Relaxed crystal structures

TaN (Fm-3m), no spin, relaxed in r2SCAN:
{"group": "Fm-3m", "cell": {"a": 4.396}, "sites": [["Ta", "4a", 0, 0, 0], ["N", "4b", 0.5, 0.5, 0.5]]}
